Relaxed structures from a DFT study of O2 on Se's site in free-standing monolayer 2H-WSe2

They can include metastable forms and reference structures, such as a clean host or a free molecule. Learned potentials proposed many of the starting structures, and made any amorphous part.

A slab (O2Se71W36, charge +2, net moment 2 μB), relaxed in r2SCAN+rVV10:
109
Lattice="19.7951 0 0 -9.8975 17.143 0 0 0 19" pbc="T T F"
Se -0.075 1.948 7.679
Se 6.624 1.902 7.946
Se 9.903 1.907 7.948
Se 13.188 1.906 7.928
Se 16.462 1.908 7.866
Se 3.386 1.978 7.923
Se -1.669 4.789 7.866
Se 1.663 4.772 7.881
Se 4.964 4.792 7.948
Se 11.543 4.764 7.946
Se 14.83 4.772 7.921
Se -3.304 7.627 7.928
Se -0.002 7.632 7.921
Se 3.304 7.622 7.947
Se 13.193 7.622 7.946
Se -4.948 10.471 7.949
Se -1.647 10.483 7.938
Se 1.651 10.477 7.946
Se -6.583 13.313 7.946
Se -0.001 13.334 7.948
Se 3.299 13.332 7.946
Se 6.598 13.328 7.947
Se 9.879 13.306 7.948
Se -8.269 16.08 7.924
Se -4.934 16.182 7.916
Se 1.645 16.185 7.937
Se 4.936 16.186 7.921
Se 8.247 16.174 7.883
Se 8.254 4.77 7.956
Se 6.601 7.628 7.954
Se 9.895 7.621 7.961
Se 4.947 10.477 7.957
Se 8.242 10.47 7.955
Se 11.544 10.467 7.957
Se -3.299 13.331 7.955
Se -1.647 16.193 7.955
W -1.64 2.851 9.468
W 1.538 2.906 9.55
W 9.91 0.002 9.615
W 13.193 0.003 9.597
W 16.514 0.003 9.558
W 19.697 0.075 9.551
O 1.64 0.959 9.642
W 5.015 2.9 9.613
W 8.258 2.86 9.618
W 11.556 2.858 9.61
W 14.858 2.86 9.575
W 0.008 5.698 9.558
W 3.274 5.71 9.606
W 6.603 5.729 9.622
W 9.905 5.714 9.624
W 13.195 5.716 9.608
W 16.499 5.703 9.575
W -4.944 8.563 9.611
W -1.654 8.573 9.597
W 1.645 8.563 9.605
W 4.95 8.571 9.623
W 8.242 8.575 9.628
W 11.551 8.565 9.624
W -3.295 11.417 9.615
W 0 11.426 9.612
W 3.294 11.432 9.617
W 6.6 11.429 9.623
W 9.887 11.418 9.622
W 13.2 11.419 9.619
W 11.544 14.207 9.613
W -4.947 14.302 9.619
W -1.648 14.286 9.617
W 1.652 14.287 9.612
W 4.954 14.294 9.605
W 8.238 14.309 9.607
W -6.524 17.101 9.618
W -3.312 17.133 9.619
O -0.162 2 10.518
Se 16.564 1.921 11.208
Se -1.629 4.695 11.208
Se 6.618 1.904 11.289
Se 9.912 1.906 11.283
Se 13.225 1.907 11.263
Se 3.363 1.987 11.283
Se 1.598 4.728 11.269
Se 4.944 4.787 11.283
Se 8.253 4.765 11.289
Se 11.56 4.758 11.285
Se 14.862 4.753 11.253
Se -3.286 7.594 11.263
Se -0.011 7.591 11.251
Se 3.285 7.611 11.279
Se 6.595 7.625 11.297
Se 9.899 7.618 11.293
Se 13.207 7.611 11.286
Se -4.942 10.464 11.283
Se -1.645 10.465 11.28
Se 1.645 10.467 11.279
Se 4.942 10.48 11.288
Se 8.241 10.477 11.297
Se 11.547 10.471 11.289
Se -6.588 13.318 11.29
Se -3.297 13.326 11.28
Se 0.003 13.332 11.281
Se 3.305 13.342 11.279
Se 9.874 13.325 11.284
Se 6.598 13.351 11.28
Se -8.287 16.096 11.282
Se -4.936 16.184 11.321
Se -1.642 16.193 11.28
Se 1.662 16.193 11.28
Se 4.967 16.215 11.251
Se 8.252 16.253 11.269

A slab (O2Se71W36, charge +2), relaxed in r2SCAN+rVV10:
109
Lattice="19.7951 0 0 -9.8975 17.143 0 0 0 19" pbc="T T F"
Se -0.089 1.956 7.678
Se 13.192 1.907 7.939
Se 16.462 1.909 7.881
Se 3.398 1.983 7.91
Se -1.67 4.788 7.881
Se 1.661 4.773 7.871
Se 14.828 4.772 7.935
Se -3.304 7.622 7.94
Se -0.005 7.632 7.934
Se -8.266 16.066 7.91
Se -4.93 16.18 7.91
Se 4.935 16.189 7.933
Se 8.245 16.175 7.871
Se 6.625 1.901 7.955
Se 9.902 1.907 7.959
Se 4.963 4.794 7.951
Se 8.258 4.769 7.968
Se 11.544 4.759 7.961
Se 3.308 7.621 7.957
Se 6.602 7.625 7.965
Se 9.893 7.621 7.97
Se 13.197 7.623 7.961
Se -4.949 10.471 7.96
Se -1.643 10.482 7.952
Se 1.652 10.473 7.955
Se 4.945 10.479 7.964
Se 8.245 10.47 7.965
Se 11.546 10.463 7.968
Se -6.581 13.312 7.955
Se -3.297 13.324 7.965
Se -0.002 13.334 7.958
Se 3.303 13.332 7.955
Se 6.601 13.325 7.957
Se 9.877 13.305 7.951
Se -1.641 16.193 7.965
Se 1.648 16.182 7.952
W 19.703 0.065 9.534
W -1.633 2.847 9.481
W 1.548 2.904 9.534
W 9.914 0.005 9.627
W 13.193 0.007 9.61
O 1.642 0.957 9.598
W 11.557 2.85 9.625
W 5.008 2.901 9.615
W 8.257 2.859 9.631
W 14.855 2.861 9.592
W 0.016 5.691 9.565
W 3.265 5.698 9.608
W 6.603 5.725 9.632
W 9.907 5.718 9.636
W 13.194 5.716 9.622
W 16.497 5.704 9.592
W -4.938 8.566 9.625
W -1.658 8.571 9.61
W 1.647 8.561 9.615
W 4.954 8.575 9.632
W 8.242 8.575 9.639
W 11.548 8.561 9.636
W -3.295 11.412 9.627
W 0.007 11.428 9.624
W 3.293 11.432 9.628
W 6.598 11.423 9.632
W 9.891 11.419 9.632
W 13.199 11.42 9.631
W 11.538 14.212 9.615
W -4.943 14.308 9.623
W -1.649 14.285 9.627
W 1.653 14.279 9.624
W 4.956 14.294 9.614
W 8.244 14.322 9.608
W -6.526 17.101 9.604
W -3.315 17.127 9.623
W 6.626 17.14 9.564
O -0.162 1.998 10.529
Se 16.566 1.914 11.217
Se -1.623 4.696 11.217
Se 6.607 1.9 11.292
Se 9.908 1.905 11.297
Se 13.227 1.907 11.281
Se 3.352 1.981 11.288
Se 1.6 4.707 11.274
Se 4.938 4.784 11.287
Se 8.254 4.765 11.301
Se 11.558 4.754 11.297
Se 14.86 4.754 11.271
Se -3.286 7.591 11.281
Se -0.009 7.586 11.259
Se 3.288 7.602 11.283
Se 6.594 7.621 11.307
Se 9.896 7.62 11.306
Se 13.209 7.613 11.297
Se -4.944 10.467 11.298
Se -1.64 10.466 11.29
Se 1.648 10.461 11.291
Se 4.94 10.481 11.3
Se 8.244 10.479 11.307
Se 11.547 10.469 11.301
Se -6.59 13.328 11.292
Se -3.3 13.326 11.288
Se 0.001 13.333 11.294
Se 3.311 13.342 11.291
Se 9.873 13.331 11.287
Se 6.607 13.352 11.283
Se -8.288 16.106 11.288
Se -4.948 16.19 11.322
Se -1.644 16.195 11.288
Se 1.663 16.187 11.29
Se 4.973 16.215 11.259
Se 8.27 16.261 11.273

A slab (O2Se71W36, charge +1, net moment 1 μB), relaxed in r2SCAN+rVV10:
109
Lattice="19.7951 0 0 -9.8975 17.143 0 0 0 19" pbc="T T F"
Se -0.088 1.955 7.682
Se 13.189 1.906 7.939
Se 16.463 1.911 7.883
Se 3.393 1.982 7.912
Se -1.673 4.786 7.883
Se 1.66 4.773 7.876
Se 14.83 4.77 7.935
Se -3.305 7.623 7.939
Se -0.004 7.63 7.933
Se -8.268 16.069 7.912
Se -4.932 16.18 7.914
Se 4.936 16.187 7.932
Se 8.242 16.174 7.875
Se 6.622 1.903 7.956
Se 9.902 1.906 7.957
Se 4.963 4.792 7.952
Se 8.254 4.768 7.966
Se 11.543 4.762 7.958
Se 3.304 7.619 7.957
Se 6.6 7.627 7.963
Se 9.894 7.62 7.967
Se 13.194 7.622 7.958
Se -4.949 10.47 7.958
Se -1.647 10.48 7.951
Se 1.651 10.475 7.953
Se 4.945 10.477 7.963
Se 8.241 10.469 7.962
Se 11.545 10.467 7.966
Se -6.586 13.312 7.956
Se -3.299 13.327 7.963
Se -0.002 13.333 7.956
Se 3.299 13.331 7.953
Se 6.6 13.328 7.956
Se 9.878 13.304 7.951
Se -1.645 16.192 7.963
Se 1.646 16.185 7.951
W 19.702 0.064 9.538
W -1.631 2.845 9.485
W 1.547 2.904 9.538
W 9.908 0.004 9.623
W 13.195 0.006 9.607
W 16.519 0.001 9.564
O 1.64 0.957 9.601
W 5.002 2.9 9.616
W 8.258 2.857 9.628
W 11.555 2.854 9.622
W 14.852 2.858 9.59
W 0.01 5.692 9.565
W 3.269 5.698 9.608
W 6.602 5.728 9.629
W 9.903 5.716 9.632
W 13.195 5.715 9.619
W 16.496 5.707 9.591
W -4.942 8.564 9.622
W -1.657 8.568 9.608
W 1.644 8.564 9.613
W 4.949 8.572 9.629
W 8.243 8.573 9.635
W 11.547 8.564 9.632
W -6.594 11.419 9.628
W -3.298 11.416 9.624
W 0.003 11.427 9.621
W 3.294 11.431 9.624
W 6.597 11.426 9.629
W 9.886 11.417 9.629
W 11.536 14.217 9.615
W -4.947 14.304 9.622
W -1.649 14.284 9.624
W 1.651 14.282 9.62
W 4.952 14.292 9.612
W 8.246 14.318 9.608
W -6.529 17.102 9.607
W -3.315 17.13 9.622
O -0.162 1.993 10.533
Se 16.563 1.916 11.217
Se -1.627 4.697 11.217
Se 6.608 1.903 11.289
Se 9.909 1.904 11.293
Se 13.222 1.906 11.277
Se 3.35 1.981 11.29
Se 1.599 4.712 11.272
Se 4.941 4.785 11.285
Se 8.251 4.764 11.296
Se 11.556 4.756 11.292
Se 14.86 4.753 11.267
Se -3.288 7.594 11.277
Se -0.009 7.587 11.258
Se 3.285 7.603 11.28
Se 6.594 7.624 11.302
Se 9.897 7.618 11.3
Se 13.205 7.613 11.292
Se -4.944 10.465 11.293
Se -1.644 10.465 11.285
Se 1.646 10.465 11.286
Se 4.94 10.48 11.294
Se 8.241 10.477 11.302
Se 11.546 10.471 11.296
Se -6.593 13.325 11.289
Se -3.301 13.328 11.285
Se 0.001 13.332 11.289
Se 3.307 13.341 11.286
Se 9.873 13.327 11.285
Se 6.604 13.353 11.28
Se -8.289 16.107 11.29
Se -4.947 16.188 11.318
Se -1.646 16.194 11.285
Se 1.661 16.19 11.284
Se 4.971 16.213 11.257
Se 8.264 16.258 11.271

A slab (O2Se71W36), relaxed in r2SCAN+rVV10:
109
Lattice="19.7951 0 0 -9.8975 17.143 0 0 0 19" pbc="T T F"
Se -0.088 1.956 7.684
Se 13.188 1.907 7.945
Se 16.463 1.914 7.889
Se 3.393 1.983 7.913
Se -1.674 4.785 7.889
Se 1.66 4.777 7.883
Se 14.832 4.77 7.941
Se -3.305 7.626 7.945
Se -0.002 7.63 7.936
Se -8.269 16.069 7.913
Se -4.929 16.179 7.92
Se 4.938 16.186 7.936
Se 8.24 16.173 7.882
Se 6.623 1.907 7.96
Se 9.905 1.906 7.962
Se 4.967 4.793 7.956
Se 8.253 4.767 7.971
Se 11.543 4.765 7.964
Se 3.302 7.619 7.961
Se 6.601 7.63 7.967
Se 9.897 7.619 7.972
Se 13.192 7.621 7.964
Se -4.947 10.469 7.962
Se -1.649 10.479 7.956
Se 1.651 10.478 7.958
Se 4.948 10.476 7.967
Se 8.24 10.468 7.967
Se 11.545 10.469 7.971
Se -6.588 13.31 7.96
Se -3.298 13.33 7.966
Se 0 13.333 7.96
Se 3.298 13.331 7.958
Se 6.599 13.33 7.96
Se 9.88 13.302 7.956
Se -1.646 16.191 7.966
Se 1.647 16.188 7.956
W 19.704 0.064 9.54
W -1.628 2.844 9.49
W 1.548 2.904 9.54
W 9.905 0.003 9.626
W 13.2 0.005 9.611
W 16.516 0.004 9.568
O 1.642 0.956 9.598
W 4.998 2.899 9.619
W 8.261 2.856 9.632
W 11.556 2.858 9.626
W 14.851 2.858 9.595
W -3.298 5.71 9.596
W 0.006 5.694 9.568
W 3.275 5.699 9.612
W 6.603 5.732 9.633
W 9.901 5.715 9.636
W 13.198 5.714 9.623
W -4.945 8.564 9.626
W -1.653 8.566 9.611
W 1.645 8.567 9.616
W 4.947 8.571 9.633
W 8.246 8.572 9.639
W 11.548 8.568 9.636
W -6.591 11.417 9.632
W -3.298 11.421 9.627
W 0.001 11.427 9.624
W 3.297 11.43 9.628
W 6.597 11.43 9.632
W 9.884 11.415 9.633
W 11.535 14.222 9.618
W -4.948 14.301 9.624
W -1.646 14.284 9.627
W 1.652 14.286 9.624
W 4.95 14.292 9.615
W 8.249 14.314 9.611
W -6.53 17.103 9.607
W -3.312 17.135 9.624
O -0.154 1.994 10.536
Se 16.564 1.917 11.221
Se -1.627 4.697 11.221
Se 6.608 1.905 11.291
Se 9.911 1.904 11.295
Se 13.221 1.906 11.279
Se 3.347 1.98 11.294
Se 1.6 4.715 11.271
Se 4.944 4.785 11.287
Se 8.25 4.763 11.298
Se 11.556 4.759 11.295
Se 14.862 4.752 11.27
Se -3.288 7.598 11.279
Se -0.007 7.587 11.261
Se 3.283 7.603 11.283
Se 6.594 7.627 11.304
Se 9.899 7.618 11.303
Se 13.203 7.612 11.295
Se -4.942 10.465 11.295
Se -1.646 10.465 11.286
Se 1.646 10.468 11.288
Se 4.943 10.479 11.296
Se 8.239 10.476 11.304
Se 11.546 10.474 11.298
Se -6.594 13.325 11.29
Se -3.3 13.331 11.287
Se 0.003 13.332 11.29
Se 3.305 13.341 11.288
Se 9.875 13.325 11.287
Se 6.604 13.355 11.282
Se -8.289 16.111 11.293
Se -4.945 16.188 11.316
Se -1.648 16.192 11.287
Se 1.661 16.193 11.286
Se 4.973 16.212 11.26
Se 8.263 16.256 11.27

A slab (O2Se71W36), relaxed in HSE06:
109
Lattice="19.7233 0 0 -9.8616 17.0809 0 0 0 19" pbc="T T F"
Se -0.091 1.95 7.692
Se 13.138 1.901 7.948
Se 16.402 1.909 7.892
Se 3.38 1.977 7.913
Se -1.671 4.769 7.892
Se 1.652 4.763 7.882
Se 14.776 4.754 7.945
Se -3.295 7.599 7.948
Se -0.004 7.606 7.937
Se -8.241 16.012 7.914
Se -4.908 16.119 7.916
Se 4.916 16.128 7.938
Se 8.206 16.115 7.883
Se 6.599 1.901 7.96
Se 9.868 1.901 7.965
Se 11.5 4.749 7.968
Se 4.949 4.778 7.955
Se 8.222 4.751 7.974
Se 3.289 7.595 7.961
Se 6.577 7.604 7.969
Se 9.859 7.593 7.976
Se 13.143 7.594 7.967
Se -4.93 10.431 7.965
Se -1.645 10.443 7.959
Se 1.643 10.442 7.96
Se 4.928 10.44 7.97
Se 8.208 10.43 7.969
Se 11.502 10.431 7.974
Se -6.565 13.262 7.96
Se -3.286 13.281 7.967
Se 0 13.286 7.963
Se 3.284 13.284 7.961
Se 6.573 13.282 7.962
Se 9.842 13.253 7.956
Se -1.64 16.133 7.967
Se 1.639 16.131 7.959
W 19.629 0.063 9.536
W -1.625 2.836 9.492
W 1.542 2.896 9.536
W 9.868 0.004 9.626
W 13.15 0.006 9.611
W 16.453 0.004 9.567
O 1.636 0.954 9.584
W 8.23 2.846 9.63
W 11.512 2.848 9.626
W 14.795 2.849 9.595
W 4.979 2.891 9.612
W 0.005 5.677 9.566
W 3.262 5.68 9.607
W 6.577 5.713 9.631
W 9.863 5.696 9.636
W 13.148 5.694 9.623
W 16.436 5.691 9.595
W -4.929 8.534 9.625
W -1.649 8.536 9.61
W 1.637 8.538 9.614
W 4.928 8.541 9.631
W 8.215 8.542 9.638
W 11.504 8.538 9.636
W -6.568 11.377 9.63
W -3.288 11.38 9.626
W -0.001 11.386 9.623
W 3.284 11.389 9.627
W 6.572 11.389 9.631
W 9.846 11.375 9.631
W -4.931 14.25 9.62
W -1.641 14.233 9.625
W 1.644 14.235 9.623
W 4.93 14.241 9.614
W 11.491 14.17 9.613
W 8.217 14.262 9.608
W -6.505 17.04 9.599
W -3.301 17.073 9.62
O -0.152 1.985 10.526
Se 16.5 1.911 11.217
Se -1.623 4.683 11.216
Se 6.58 1.9 11.283
Se 9.873 1.898 11.291
Se 13.171 1.9 11.276
Se 3.331 1.973 11.277
Se 1.595 4.704 11.263
Se 8.217 4.747 11.293
Se 11.513 4.743 11.292
Se 14.807 4.736 11.266
Se 4.925 4.767 11.28
Se -3.278 7.571 11.275
Se -0.008 7.561 11.255
Se 3.27 7.576 11.276
Se 6.568 7.6 11.3
Se 9.862 7.591 11.299
Se 13.154 7.586 11.292
Se -4.925 10.429 11.291
Se -1.642 10.428 11.282
Se 1.639 10.431 11.283
Se 4.924 10.442 11.291
Se 8.208 10.439 11.3
Se 11.503 10.438 11.293
Se -6.573 13.279 11.283
Se -3.29 13.284 11.281
Se 0.001 13.284 11.286
Se 3.292 13.293 11.284
Se 6.579 13.308 11.277
Se 9.839 13.279 11.281
Se -8.261 16.057 11.277
Se -4.929 16.131 11.308
Se -1.644 16.135 11.282
Se 1.653 16.135 11.282
Se 4.953 16.154 11.256
Se 8.229 16.195 11.264

A slab (O2Se71W36, charge -1, net moment 1 μB), relaxed in r2SCAN+rVV10:
109
Lattice="19.7951 0 0 -9.8975 17.143 0 0 0 19" pbc="T T F"
Se -0.078 1.951 7.679
Se 13.19 1.907 7.947
Se 16.468 1.911 7.895
Se 3.388 1.981 7.913
Se -1.669 4.784 7.894
Se 1.667 4.785 7.884
Se 14.835 4.769 7.94
Se -3.304 7.625 7.948
Se -0.001 7.631 7.936
Se -8.27 16.077 7.914
Se -4.928 16.179 7.915
Se 4.937 16.186 7.935
Se 8.238 16.166 7.885
Se 6.618 1.909 7.962
Se 9.904 1.905 7.959
Se 4.97 4.792 7.952
Se 8.254 4.766 7.969
Se 11.545 4.764 7.962
Se 3.3 7.622 7.964
Se 6.601 7.63 7.966
Se 9.898 7.619 7.97
Se 13.194 7.621 7.962
Se -4.946 10.472 7.959
Se -1.649 10.482 7.954
Se 1.651 10.483 7.954
Se 4.948 10.477 7.965
Se 8.24 10.47 7.966
Se 11.547 10.47 7.969
Se -6.592 13.315 7.962
Se -3.299 13.331 7.964
Se 0 13.334 7.956
Se 3.294 13.329 7.953
Se 6.597 13.332 7.964
Se 9.883 13.3 7.952
Se -1.647 16.192 7.964
Se 1.645 16.188 7.954
W 19.702 0.057 9.54
W -1.628 2.846 9.499
W 1.556 2.91 9.538
W 9.904 0.003 9.624
W 13.198 0 9.609
O 1.651 0.953 9.596
W 4.991 2.903 9.619
W 8.264 2.855 9.629
W 11.551 2.858 9.623
W 14.852 2.86 9.595
W 0.02 5.699 9.569
W 3.283 5.696 9.611
W 6.604 5.731 9.631
W 9.902 5.714 9.632
W 13.2 5.713 9.62
W 16.497 5.708 9.595
W -4.947 8.569 9.623
W -1.649 8.572 9.61
W 1.637 8.58 9.614
W 4.948 8.574 9.63
W 8.246 8.573 9.635
W 11.55 8.569 9.632
W -6.588 11.417 9.629
W -3.299 11.422 9.624
W 0.001 11.43 9.621
W 3.296 11.431 9.625
W 6.596 11.428 9.63
W 9.886 11.416 9.631
W 11.528 14.227 9.619
W -4.945 14.304 9.623
W -1.646 14.285 9.624
W 1.65 14.285 9.62
W 4.935 14.294 9.613
W 8.256 14.309 9.611
W -6.518 17.097 9.611
W -3.312 17.131 9.623
W 6.62 17.132 9.569
O -0.147 1.989 10.516
Se 16.561 1.913 11.221
Se -1.625 4.703 11.223
Se 6.606 1.907 11.287
Se 9.91 1.902 11.293
Se 13.22 1.905 11.273
Se 3.346 1.975 11.295
Se 1.609 4.722 11.269
Se 4.949 4.785 11.289
Se 8.251 4.762 11.294
Se 11.557 4.759 11.29
Se 14.863 4.752 11.268
Se -3.287 7.6 11.274
Se -0.006 7.59 11.258
Se 3.281 7.607 11.276
Se 6.594 7.627 11.3
Se 9.901 7.618 11.297
Se 13.204 7.612 11.29
Se -4.941 10.468 11.293
Se -1.646 10.469 11.283
Se 1.646 10.474 11.287
Se 4.943 10.48 11.293
Se 8.239 10.476 11.3
Se 11.549 10.474 11.294
Se -6.597 13.327 11.287
Se -3.299 13.332 11.284
Se 0.003 13.333 11.287
Se 3.3 13.339 11.287
Se 9.877 13.322 11.29
Se 6.6 13.355 11.276
Se -8.287 16.117 11.295
Se -4.939 16.186 11.321
Se -1.648 16.192 11.284
Se 1.659 16.192 11.282
Se 4.97 16.21 11.259
Se 8.262 16.247 11.269

A slab (O2Se71W36, charge -1, net moment 1 μB), relaxed in HSE06:
109
Lattice="19.7233 0 0 -9.8616 17.0809 0 0 0 19" pbc="T T F"
Se -0.079 1.943 7.686
Se 16.406 1.903 7.899
Se 3.375 1.977 7.92
Se -1.663 4.768 7.899
Se 1.661 4.772 7.888
Se 14.78 4.752 7.944
Se -0.002 7.609 7.939
Se -8.243 16.016 7.92
Se -4.909 16.119 7.919
Se 4.915 16.125 7.939
Se 8.203 16.103 7.887
Se 6.596 1.902 7.966
Se 9.867 1.899 7.965
Se 13.14 1.9 7.952
Se 8.224 4.749 7.977
Se 11.502 4.747 7.97
Se 4.954 4.778 7.956
Se -3.293 7.599 7.952
Se 3.289 7.597 7.968
Se 6.577 7.604 7.973
Se 9.861 7.592 7.978
Se 13.145 7.593 7.97
Se -4.929 10.433 7.965
Se -1.645 10.446 7.959
Se 1.643 10.447 7.96
Se 4.929 10.44 7.971
Se 8.209 10.43 7.973
Se 11.504 10.431 7.977
Se 9.845 13.249 7.956
Se -6.568 13.265 7.966
Se -3.288 13.283 7.969
Se -0.003 13.287 7.962
Se 3.28 13.281 7.96
Se 6.571 13.281 7.968
Se -1.642 16.134 7.969
Se 1.636 16.129 7.959
W 19.629 0.048 9.539
W -1.633 2.841 9.505
W 1.555 2.905 9.539
W 9.866 0.004 9.626
W 13.146 0.001 9.611
O 1.643 0.949 9.589
W 8.232 2.845 9.632
W 11.509 2.846 9.626
W 4.976 2.895 9.618
W 14.794 2.851 9.596
W 0.023 5.687 9.569
W 3.273 5.68 9.611
W 6.58 5.712 9.633
W 9.865 5.695 9.637
W 13.152 5.692 9.623
W 16.433 5.691 9.596
W -4.928 8.538 9.626
W -1.645 8.542 9.611
W 1.632 8.549 9.615
W 4.93 8.544 9.633
W 8.216 8.541 9.64
W 11.506 8.537 9.637
W -6.565 11.376 9.632
W -3.289 11.382 9.626
W -0.001 11.39 9.623
W 3.283 11.39 9.627
W 6.571 11.386 9.633
W 9.849 11.373 9.633
W -1.642 14.233 9.626
W 1.641 14.234 9.623
W 4.917 14.24 9.615
W 11.486 14.171 9.618
W -4.928 14.251 9.623
W 8.223 14.253 9.611
W -6.499 17.037 9.608
W -3.3 17.07 9.623
W 6.592 17.064 9.569
O -0.143 1.981 10.497
Se 16.493 1.904 11.221
Se -1.621 4.692 11.221
Se 6.58 1.9 11.284
Se 9.873 1.896 11.292
Se 13.171 1.897 11.272
Se 3.332 1.971 11.283
Se 1.605 4.713 11.267
Se 8.22 4.745 11.294
Se 11.515 4.741 11.29
Se 14.81 4.735 11.267
Se 4.93 4.769 11.286
Se -3.276 7.573 11.272
Se -0.006 7.567 11.256
Se 3.269 7.581 11.274
Se 6.569 7.6 11.3
Se 9.864 7.59 11.299
Se 13.157 7.585 11.29
Se -4.924 10.43 11.293
Se -1.642 10.432 11.282
Se 1.638 10.436 11.285
Se 4.923 10.443 11.293
Se 8.208 10.439 11.3
Se 11.506 10.436 11.294
Se -6.574 13.279 11.284
Se -3.29 13.285 11.282
Se 0 13.285 11.287
Se 3.287 13.291 11.285
Se 6.575 13.306 11.274
Se 9.84 13.274 11.286
Se -8.259 16.057 11.283
Se -4.924 16.128 11.314
Se -1.644 16.135 11.282
Se 1.651 16.134 11.281
Se 4.949 16.15 11.256
Se 8.226 16.181 11.267

A slab (O2Se71W36, charge -2), relaxed in r2SCAN+rVV10:
109
Lattice="19.7951 0 0 -9.8975 17.143 0 0 0 19" pbc="T T F"
Se -0.075 1.947 7.665
Se 16.466 1.908 7.893
Se 3.385 1.976 7.902
Se -1.668 4.786 7.891
Se 1.671 4.787 7.88
Se 4.974 4.79 7.944
Se 14.83 4.772 7.938
Se -0.003 7.636 7.931
Se 1.651 10.491 7.948
Se 3.287 13.325 7.948
Se 9.885 13.297 7.944
Se -8.269 16.081 7.9
Se -4.924 16.177 7.899
Se 4.932 16.185 7.931
Se 8.235 16.159 7.88
Se 6.613 1.911 7.967
Se 9.899 1.905 7.958
Se 13.183 1.909 7.953
Se 8.251 4.765 7.976
Se 11.541 4.768 7.962
Se -3.309 7.629 7.952
Se 3.294 7.623 7.971
Se 6.599 7.629 7.972
Se 9.897 7.619 7.977
Se 13.189 7.621 7.962
Se -4.949 10.475 7.958
Se -1.652 10.486 7.956
Se 4.947 10.477 7.969
Se 8.239 10.471 7.971
Se 11.546 10.472 7.975
Se -6.597 13.318 7.968
Se -3.302 13.333 7.969
Se 0 13.334 7.959
Se 6.591 13.334 7.971
Se -1.651 16.193 7.968
Se 1.64 16.188 7.957
W 19.704 0.056 9.524
W -1.623 2.844 9.49
W 1.555 2.905 9.525
W 9.9 0.007 9.626
O 1.659 0.946 9.578
W 4.974 2.908 9.617
W 8.269 2.852 9.632
W 11.537 2.865 9.625
W 14.855 2.862 9.591
W 0.024 5.704 9.561
W 3.293 5.683 9.609
W 6.597 5.728 9.634
W 9.903 5.711 9.637
W 13.196 5.715 9.621
W 16.497 5.705 9.59
W -1.644 8.575 9.608
W 1.621 8.597 9.612
W 4.948 8.575 9.633
W 8.241 8.576 9.64
W 11.552 8.569 9.637
W 14.835 8.576 9.625
W -6.585 11.413 9.632
W -3.304 11.422 9.625
W 0.005 11.427 9.621
W 3.293 11.432 9.626
W 6.595 11.427 9.633
W 9.884 11.422 9.633
W 11.515 14.24 9.616
W -4.943 14.316 9.624
W -1.649 14.286 9.625
W 1.653 14.282 9.622
W 4.913 14.298 9.612
W 8.271 14.306 9.608
W -6.5 17.085 9.609
W -3.322 17.124 9.624
W 3.299 17.136 9.608
W 6.618 17.125 9.561
O -0.14 1.985 10.5
Se 16.564 1.91 11.209
Se -1.62 4.701 11.21
Se 6.596 1.91 11.283
Se 9.906 1.901 11.299
Se 13.217 1.906 11.266
Se 3.333 1.967 11.291
Se 1.608 4.717 11.257
Se 4.947 4.781 11.297
Se 8.247 4.76 11.295
Se 11.557 4.762 11.295
Se 14.864 4.753 11.264
Se -3.29 7.601 11.266
Se -0.008 7.589 11.255
Se 3.272 7.606 11.268
Se 6.59 7.626 11.302
Se 9.9 7.618 11.3
Se 13.202 7.611 11.295
Se -4.942 10.471 11.298
Se -1.648 10.469 11.281
Se 1.646 10.479 11.294
Se 4.941 10.48 11.294
Se 8.238 10.48 11.303
Se 11.548 10.478 11.296
Se -6.605 13.333 11.283
Se -3.303 13.334 11.282
Se 0.003 13.331 11.288
Se 3.294 13.335 11.294
Se 9.88 13.325 11.296
Se 6.595 13.362 11.268
Se -8.287 16.131 11.292
Se -4.939 16.185 11.335
Se -1.652 16.194 11.283
Se 1.656 16.193 11.281
Se 4.97 16.212 11.256
Se 8.266 16.247 11.257
